Relaxed crystal structures

V5Cr (Cmmm), relaxed in r2SCAN:
{"group": "Cmmm", "cell": {"a": 4.146, "b": 12.751, "c": 2.958}, "sites": [["V", "2a", 0, 0, 0], ["V", "4i", 0, 0.3379, 0], ["V", "4j", 0, 0.1696, 0.5], ["Cr", "2c", 0.5, 0, 0.5]]}

Mn12Ge5 (C2/m), relaxed in r2SCAN:
{"group": "C2/m", "cell": {"a": 8.683, "b": 3.837, "c": 15.308, "beta": 100.93}, "sites": [["Mn", "4i", 0.0931, 0, 0.6007], ["Mn", "4i", 0.1878, 0, 0.1872], ["Mn", "4i", 0.2746, 0, 0.9444], ["Mn", "4i", 0.3698, 0, 0.5286], ["Mn", "4i", 0.4492, 0, 0.7082], ["Mn", "4i", 0.4613, 0, 0.1136], ["Ge", "2a", 0, 0, 0], ["Ge", "4i", 0.1133, 0, 0.7851], ["Ge", "4i", 0.2049, 0, 0.3747]]}
